Relaxed structures: I-42d CuAlSe2(110) on Ia-3 Gd2O3(110)

4 cells of CuAlSe2(110) on 2 of Gd2O3(110), with [001] along [001]; the film is strained by −2.7% and −3.9% in the plane and +2.8% along its normal. The learned potential PET-MAD placed the film on the substrate, for up to three pairs of terminations. DFT then relaxed up to 6 Å on each side of the interface, with the rest of the substrate held and the rest of the film rigid, and the same atoms of each slab alone.

The interface (48 Al, 48 Cu, 80 Gd, 120 O and 96 Se atoms), relaxed in r2SCAN+rVV10:
392
Lattice="6.1873 8.7502 0 -12.3746 8.7502 0 0 0 56" pbc="T T F"
O 0.876 4.303 7.147
O -2.218 13.053 7.147
O -8.52 11.083 7.213
O 0.761 11.083 7.213
Gd -8.03 8.959 7.346
Gd 1.25 8.959 7.346
O -2.565 5.975 7.378
O -6.801 7.079 7.426
O 2.48 7.079 7.426
O -5.659 14.725 7.378
Gd 1.564 2.264 7.521
Gd -4.621 6.597 7.536
Gd 4.66 6.597 7.536
Gd -1.53 11.014 7.521
O -0.645 2.017 7.718
Gd -1.237 4.229 7.682
O -10.089 8.773 7.747
O -0.808 8.773 7.747
O -3.738 10.767 7.718
Gd -4.33 12.979 7.682
Gd -7.53 5.41 8.84
Gd 1.751 5.41 8.84
O -5.194 5.288 9.117
Gd -1.749 7.345 9.13
O -3.969 7.934 9.054
O 5.312 7.934 9.054
O -7.052 9.601 9.129
O 2.229 9.601 9.129
O -8.288 14.038 9.117
Gd -4.843 16.096 9.13
Gd -7.906 11.785 9.222
Gd 1.375 11.785 9.222
O 2.132 3.162 9.421
O -2.598 3.417 9.352
O -0.466 5.474 9.365
O -0.961 11.912 9.421
O -5.691 12.168 9.352
O -3.559 14.224 9.365
Gd -1.718 1.28 9.453
Gd -4.812 10.03 9.453
O -7.184 6.539 10.845
O 2.097 6.539 10.845
O -10.02 8.64 10.765
O -0.739 8.64 10.765
Gd -4.848 6.729 10.89
Gd 4.433 6.729 10.89
O -0.471 2.337 11.022
O -3.565 11.087 11.022
Gd -1.538 4.38 11.104
Gd -7.742 8.751 11.115
Gd 1.539 8.751 11.115
Gd -4.632 13.13 11.104
O -2.618 6.421 11.164
O -5.712 15.171 11.164
Gd -10.624 10.786 11.33
Gd -1.343 10.786 11.33
O -8.28 10.966 11.339
O 1.001 10.966 11.339
O -5.444 8.827 11.422
O 3.837 8.827 11.422
Gd -10.634 7.519 12.704
Gd -1.353 7.519 12.704
O -2.605 3.268 12.775
O -5.177 5.64 12.788
O -5.699 12.018 12.775
O -8.271 14.39 12.788
Gd -1.353 1.368 12.941
O -0.489 5.318 12.87
Gd -7.54 5.743 12.941
Gd 1.741 5.743 12.941
Gd -4.447 10.118 12.941
O -3.582 14.069 12.87
O 2.083 3.5 13.013
O -1.01 12.25 13.013
O -8.425 7.937 13.095
O 0.856 7.937 13.095
O -11.519 9.571 13.107
O -2.238 9.571 13.107
Gd -4.835 3.418 13.179
Gd -7.928 12.169 13.179
O -5.331 8.743 14.516
O 3.95 8.743 14.516
Gd -1.741 4.512 14.598
O -2.355 6.801 14.611
Gd -4.835 13.262 14.598
O -5.448 15.552 14.611
O -8.542 10.623 14.741
O 0.739 10.623 14.741
Gd 1.547 2.188 14.836
Gd -4.641 6.563 14.836
Gd 4.641 6.563 14.836
Gd -1.547 10.938 14.836
O -0.739 2.502 14.93
O -3.833 11.252 14.93
O -6.926 6.324 15.061
O 2.355 6.324 15.061
Gd -7.54 8.613 15.073
Gd 1.741 8.613 15.073
O -3.95 4.383 15.155
O -7.043 13.133 15.155
Gd -1.353 0.957 16.493
Gd -4.447 9.707 16.493
O 2.238 3.554 16.564
O -0.856 5.189 16.577
O -0.856 12.304 16.564
O -3.95 13.939 16.577
Gd -1.741 7.382 16.73
O -11.365 9.626 16.659
O -2.084 9.626 16.659
Gd -7.928 11.757 16.73
Gd 1.353 11.757 16.73
Gd -4.835 16.132 16.73
O -8.792 7.807 16.802
O 0.489 7.807 16.802
O -4.104 7.485 16.884
O 5.177 7.485 16.884
O -6.676 9.857 16.896
O 2.605 9.857 16.896
Gd -7.928 5.606 16.968
Gd 1.353 5.606 16.968
O -3.833 4.3 18.305
O -6.926 13.05 18.305
O -1.01 2.14 18.4
Gd 1.353 2.325 18.387
O -4.104 10.891 18.4
Gd -1.741 11.075 18.387
O -6.676 6.7 18.53
O 2.605 6.7 18.53
Gd -1.547 4.375 18.625
Gd -7.734 8.75 18.625
Gd 1.547 8.75 18.625
Gd -4.641 13.125 18.625
O -8.792 10.8 18.719
O 0.489 10.8 18.719
O -2.084 6.61 18.85
O -5.177 15.36 18.85
O 0.739 4.45 18.944
Gd -4.447 6.426 18.862
O -2.355 13.201 18.944
Gd -7.54 15.176 18.862
O 0.478 7.649 20.348
Gd -7.511 11.874 20.344
Gd 1.691 11.898 20.305
O -8.807 7.689 20.405
O -11.383 10 20.369
O -2.049 10.049 20.403
Gd -1.384 1.347 20.49
Gd -7.537 5.75 20.522
Gd 1.711 5.748 20.514
O -4.081 7.906 20.54
O -6.679 9.694 20.502
O 2.587 9.674 20.46
Gd -4.427 10.136 20.523
O -2.269 3.531 20.647
O -5.355 5.224 20.613
O 5.158 7.865 20.585
O -5.267 12.336 20.634
Gd -1.748 7.81 20.747
O -8.441 13.938 20.685
Gd -4.861 16.542 20.767
O 0.764 4.381 22.115
O -2.159 13.073 22.117
Gd -8.004 8.904 22.225
Gd 1.343 8.876 22.227
O -8.638 11.133 22.182
O 0.74 11.101 22.214
O -2.357 6.274 22.33
Gd 4.559 6.543 22.354
Gd -4.675 6.597 22.403
O -5.52 15.017 22.363
Gd 1.5 2.169 22.459
O 2.283 6.845 22.489
O -6.935 6.971 22.5
Gd -1.513 10.912 22.472
O -0.789 1.815 22.637
Gd -1.424 4.223 22.57
O -3.742 10.618 22.667
Gd -4.461 12.978 22.652
O -10.224 8.709 22.803
O -0.884 8.688 22.773
O -6.026 11.743 23.467
O -5.293 4.93 23.558
Gd -7.456 5.334 24.014
Gd 1.588 5.315 24.084
O -8.479 14.059 24.115
O -3.987 7.942 24.189
O 2.313 9.622 24.154
O -2.46 3.346 24.307
Gd -1.84 7.402 24.29
Gd 1.438 11.771 24.336
O -3.535 14.322 24.347
Gd -4.851 16.039 24.313
O 2.072 3.195 24.364
O 5.221 7.65 24.419
Gd -5.001 9.963 24.357
Gd -8.012 11.845 24.358
Gd 4.446 9.853 24.503
O -0.734 5.416 24.583
O -7.279 9.575 24.555
O -0.928 11.873 24.662
Al -7.859 15.111 25.478
Al -1.614 4.287 25.687
Cu -4.444 7.319 26.093
Cu 1.814 9.318 26.138
Al -7.658 8.905 26.151
Al -1.315 11.21 26.243
Cu -4.079 13.765 26.206
Cu 1.876 2.814 26.291
Se -6.763 6.812 26.342
Se 2.391 6.982 26.341
Se -0.557 9.03 26.264
Se -9.994 9.142 26.336
Se -6.471 13.456 26.316
Se -3.786 4.971 26.437
Se -3.67 11.383 26.397
Se -0.472 2.465 26.556
Se -0.689 5.715 28.031
Se 5.476 7.848 27.993
Se -6.869 10.207 28.079
Se -3.639 8.086 28.246
Se 2.543 10.261 28.225
Se -0.6 12.359 28.235
Se 2.608 3.739 28.311
Cu -1.23 7.983 28.328
Cu -7.382 12.54 28.32
Se -3.602 14.68 28.343
Al -4.423 3.756 28.368
Cu -7.423 5.881 28.426
Al 1.596 5.9 28.354
Al -10.822 8.082 28.37
Al -4.527 10.261 28.363
Cu -1.263 1.309 28.53
Cu -1.257 4.936 30.186
Cu 4.897 7.144 30.182
Cu -7.511 9.278 30.217
Al 1.764 2.634 30.284
Se -3.645 4.777 30.347
Al -4.393 7.01 30.273
Se 2.507 6.956 30.292
Se -9.884 9.144 30.288
Se -0.596 9.138 30.303
Al 1.766 9.191 30.268
Se -3.708 11.335 30.301
Cu -1.333 11.388 30.297
Se -6.783 13.583 30.349
Al -4.436 13.584 30.29
Se -0.596 2.633 30.351
Se -6.747 7.022 30.353
Al -1.328 1.534 32.314
Cu -4.411 3.744 32.321
Se 2.501 3.675 32.301
Al -7.516 5.909 32.314
Se -0.593 5.855 32.326
Cu 1.777 5.932 32.321
Se 5.595 8.043 32.326
Cu -10.598 8.119 32.321
Se -3.686 8.05 32.301
Al -1.328 8.097 32.314
Se -6.78 10.23 32.326
Se 2.501 10.238 32.301
Cu -4.411 10.307 32.321
Se -0.593 12.418 32.326
Al -7.516 12.472 32.314
Se -3.686 14.613 32.301
Se -0.594 2.574 34.331
Cu 1.776 2.649 34.337
Al -1.328 4.815 34.341
Se -6.781 6.949 34.331
Cu -4.411 7.024 34.337
Al 4.86 7.003 34.341
Se -0.594 9.136 34.331
Al -7.515 9.19 34.341
Cu 1.776 9.212 34.337
Al -1.328 11.378 34.341
Se -6.781 13.512 34.331
Cu -4.411 13.587 34.337
Se -3.686 4.769 34.355
Se 2.501 6.956 34.355
Se -9.873 9.144 34.355
Se -3.686 11.331 34.355
Cu -1.317 1.557 36.374
Al -4.422 3.721 36.367
Se 2.501 3.667 36.379
Cu -7.504 5.932 36.374
Se -0.593 5.863 36.354
Al 1.765 5.909 36.367
Se -3.687 8.043 36.379
Al -10.609 8.097 36.367
Cu -1.317 8.119 36.374
Se 5.595 8.05 36.354
Se -6.78 10.238 36.354
Se 2.501 10.23 36.379
Al -4.422 10.284 36.367
Se -0.593 12.425 36.354
Cu -7.504 12.495 36.374
Se -3.687 14.605 36.379
Se -0.592 2.581 38.408
Al 1.766 2.628 38.394
Se -3.688 4.761 38.384
Cu -1.318 4.837 38.39
Se 2.5 6.949 38.384
Se -6.78 6.956 38.408
Al -4.421 7.003 38.394
Cu 4.87 7.024 38.39
Se -9.875 9.136 38.384
Se -0.592 9.144 38.408
Cu -7.505 9.212 38.39
Al 1.766 9.19 38.394
Se -3.688 11.324 38.384
Cu -1.318 11.399 38.39
Se -6.78 13.519 38.408
Al -4.421 13.566 38.394
Al -1.328 1.534 40.42
Cu -4.411 3.744 40.427
Se 2.501 3.675 40.407
Al -7.516 5.909 40.42
Se -0.593 5.855 40.431
Cu 1.777 5.932 40.427
Se 5.595 8.043 40.431
Cu -10.598 8.119 40.427
Se -3.686 8.05 40.407
Al -1.328 8.097 40.42
Se -6.78 10.23 40.431
Se 2.501 10.238 40.407
Cu -4.411 10.307 40.427
Se -0.593 12.418 40.431
Al -7.516 12.472 40.42
Se -3.686 14.613 40.407
Se -0.594 2.574 42.437
Cu 1.776 2.649 42.443
Al -1.328 4.815 42.447
Se -6.781 6.949 42.437
Cu -4.411 7.024 42.443
Al 4.86 7.003 42.447
Se -0.594 9.136 42.437
Al -7.515 9.19 42.447
Cu 1.776 9.212 42.443
Al -1.328 11.378 42.447
Se -6.781 13.512 42.437
Cu -4.411 13.587 42.443
Se -3.686 4.769 42.461
Se 2.501 6.956 42.461
Se -9.873 9.144 42.461
Se -3.686 11.331 42.461
Cu -1.327 1.558 44.48
Se 2.483 3.648 44.475
Al -4.403 3.709 44.46
Cu -7.514 5.933 44.48
Se -0.583 5.856 44.486
Al 1.784 5.896 44.46
Se -3.704 8.023 44.475
Se 5.604 8.043 44.486
Al -10.59 8.084 44.46
Cu -1.327 8.121 44.48
Se -6.771 10.231 44.486
Se 2.483 10.211 44.475
Al -4.403 10.272 44.46
Se -0.583 12.418 44.486
Cu -7.514 12.496 44.48
Se -3.704 14.586 44.475
Se -3.593 4.793 46.407
Se 2.594 6.98 46.407
Se -9.781 9.168 46.407
Se -3.593 11.356 46.407
Al 1.692 2.614 46.502
Se -0.668 2.666 46.485
Se -6.855 7.041 46.485
Al -4.495 6.989 46.502
Se -0.668 9.229 46.485
Al 1.692 9.177 46.502
Se -6.855 13.604 46.485
Al -4.495 13.552 46.502
Cu -1.165 5.11 46.767
Cu 5.022 7.298 46.767
Cu -7.353 9.485 46.767
Cu -1.165 11.673 46.767
Cu -4.769 3.398 47.84
Cu 1.419 5.585 47.84
Cu -10.956 7.773 47.84
Cu -4.769 9.961 47.84
Al -1.516 7.542 47.906
Al 4.671 9.729 47.906
Al -7.704 11.917 47.906
Al -1.516 14.104 47.906
Se 2.444 3.546 48.535
Se -3.743 7.922 48.535
Se 2.444 10.109 48.535
Se -3.743 14.484 48.535
Se -0.575 5.776 48.978
Se 5.613 7.963 48.978
Se -6.762 10.151 48.978
Se -0.575 12.339 48.978

The strained slab of I-42d CuAlSe2(110) alone (48 Al, 48 Cu and 96 Se atoms), relaxed in r2SCAN+rVV10:
192
Lattice="6.1873 8.7502 0 -12.3746 8.7502 0 0 0 38.4" pbc="T T F"
Se -0.617 2.468 7.575
Se -6.804 6.843 7.575
Se -0.617 9.031 7.575
Se -6.804 13.406 7.575
Se -3.776 4.624 8.041
Se 2.411 6.812 8.041
Se -9.963 8.999 8.041
Se -3.776 11.187 8.041
Cu 1.371 2.286 8.723
Al -1.548 4.228 8.679
Cu -4.816 6.661 8.723
Al -7.736 8.603 8.679
Cu 1.372 8.849 8.723
Al -1.548 10.791 8.679
Cu -4.816 13.224 8.723
Al -7.736 15.166 8.678
Cu -1.211 1.799 9.788
Cu -7.399 6.174 9.787
Cu -1.211 8.361 9.787
Cu -7.398 12.736 9.788
Al -4.534 3.691 10.074
Se -0.708 5.933 10.09
Al 1.654 5.879 10.074
Al -10.721 8.066 10.074
Se 5.479 8.12 10.09
Se -6.896 10.308 10.091
Al -4.534 10.254 10.074
Se -0.708 12.496 10.091
Se 2.549 3.675 10.166
Se -3.639 8.05 10.166
Se 2.549 10.238 10.166
Se -3.639 14.613 10.166
Se -0.626 2.541 12.083
Al 1.744 2.586 12.122
Se -3.741 4.709 12.104
Cu -1.363 4.809 12.099
Se -6.814 6.915 12.083
Se 2.446 6.897 12.104
Al -4.443 6.961 12.122
Cu 4.825 6.997 12.099
Se -9.929 9.084 12.104
Se -0.626 9.103 12.083
Al 1.744 9.148 12.122
Cu -7.55 9.184 12.1
Se -3.741 11.272 12.104
Cu -1.363 11.372 12.099
Se -6.814 13.478 12.083
Al -4.443 13.524 12.122
Al -1.37 1.506 14.134
Se 2.459 3.647 14.121
Cu -4.452 3.717 14.141
Se -0.635 5.827 14.146
Al -7.558 5.881 14.134
Cu 1.735 5.904 14.141
Se -3.728 8.022 14.121
Se 5.553 8.015 14.146
Cu -10.64 8.092 14.141
Al -1.37 8.069 14.134
Se -6.822 10.203 14.146
Se 2.459 10.21 14.121
Cu -4.452 10.279 14.141
Al -7.558 12.444 14.134
Se -0.635 12.39 14.146
Se -3.728 14.585 14.121
Se -0.636 2.546 16.151
Cu 1.734 2.621 16.157
Se -3.728 4.741 16.175
Al -1.37 4.788 16.161
Se -6.823 6.921 16.151
Se 2.46 6.928 16.175
Cu -4.453 6.997 16.157
Al 4.818 6.975 16.161
Se -9.915 9.116 16.175
Se -0.636 9.109 16.151
Al -7.557 9.163 16.161
Cu 1.734 9.184 16.157
Se -3.728 11.303 16.175
Al -1.37 11.35 16.161
Se -6.823 13.484 16.151
Cu -4.453 13.559 16.157
Cu -1.359 1.529 18.194
Se 2.459 3.64 18.198
Al -4.464 3.694 18.187
Se -0.635 5.835 18.174
Cu -7.546 5.904 18.194
Al 1.723 5.881 18.187
Se -3.728 8.015 18.198
Se 5.553 8.022 18.174
Al -10.651 8.069 18.187
Cu -1.359 8.092 18.194
Se -6.822 10.21 18.174
Se 2.459 10.202 18.198
Al -4.464 10.256 18.187
Se -0.635 12.398 18.174
Cu -7.546 12.467 18.194
Se -3.728 14.578 18.198
Se -0.634 2.553 20.228
Al 1.724 2.6 20.214
Se -3.73 4.734 20.204
Cu -1.359 4.809 20.209
Se -6.822 6.928 20.228
Se 2.458 6.921 20.204
Al -4.463 6.975 20.214
Cu 4.828 6.996 20.209
Se -9.917 9.109 20.204
Se -0.634 9.116 20.228
Cu -7.547 9.184 20.209
Al 1.724 9.163 20.214
Se -3.73 11.296 20.204
Cu -1.359 11.372 20.209
Se -6.822 13.491 20.228
Al -4.463 13.538 20.214
Al -1.37 1.506 22.24
Se 2.459 3.647 22.227
Cu -4.452 3.717 22.247
Al -7.558 5.881 22.24
Cu 1.735 5.904 22.247
Se -3.728 8.022 22.227
Cu -10.64 8.092 22.247
Al -1.37 8.069 22.24
Se 2.459 10.21 22.227
Cu -4.452 10.279 22.247
Al -7.558 12.444 22.24
Se -3.728 14.585 22.227
Se -0.635 5.827 22.251
Se 5.553 8.015 22.251
Se -6.822 10.203 22.251
Se -0.635 12.39 22.251
Se -0.636 2.546 24.256
Cu 1.734 2.621 24.262
Se -3.728 4.741 24.281
Al -1.37 4.788 24.266
Se -6.823 6.921 24.256
Se 2.46 6.928 24.281
Cu -4.453 6.997 24.262
Al 4.818 6.975 24.266
Se -9.915 9.116 24.281
Se -0.636 9.109 24.256
Al -7.557 9.163 24.266
Cu 1.734 9.184 24.262
Se -3.728 11.303 24.281
Al -1.37 11.35 24.266
Se -6.823 13.484 24.256
Cu -4.453 13.559 24.262
Cu -1.369 1.53 26.299
Se 2.441 3.621 26.295
Al -4.445 3.681 26.28
Se -0.625 5.828 26.306
Cu -7.556 5.906 26.299
Al 1.742 5.869 26.28
Se -3.746 7.996 26.295
Se 5.562 8.015 26.306
Al -10.632 8.056 26.28
Cu -1.369 8.093 26.299
Se -6.813 10.203 26.306
Al -4.445 10.244 26.28
Se 2.441 10.183 26.295
Se -0.625 12.39 26.306
Cu -7.556 12.468 26.299
Se -3.746 14.558 26.295
Se -3.635 4.765 28.227
Se 2.552 6.953 28.227
Se -9.823 9.14 28.227
Se -3.635 11.328 28.227
Se -0.71 2.639 28.304
Al 1.65 2.587 28.322
Se -6.897 7.014 28.304
Al -4.537 6.962 28.322
Al 1.65 9.149 28.322
Se -0.71 9.201 28.304
Al -4.537 13.524 28.322
Se -6.897 13.576 28.304
Cu -1.207 5.083 28.587
Cu 4.98 7.27 28.587
Cu -7.395 9.458 28.587
Cu -1.207 11.645 28.587
Cu 1.377 5.558 29.659
Al -1.558 7.514 29.726
Al 4.629 9.701 29.726
Cu -4.811 9.933 29.659
Al -7.745 11.889 29.726
Cu 1.377 12.12 29.659
Al -1.558 14.077 29.726
Cu -4.811 16.495 29.659
Se 2.402 3.519 30.354
Se -3.785 7.894 30.354
Se 2.402 10.081 30.354
Se -3.785 14.457 30.354
Se -0.617 5.748 30.797
Se 5.571 7.936 30.797
Se -6.804 10.123 30.797
Se -0.617 12.311 30.797
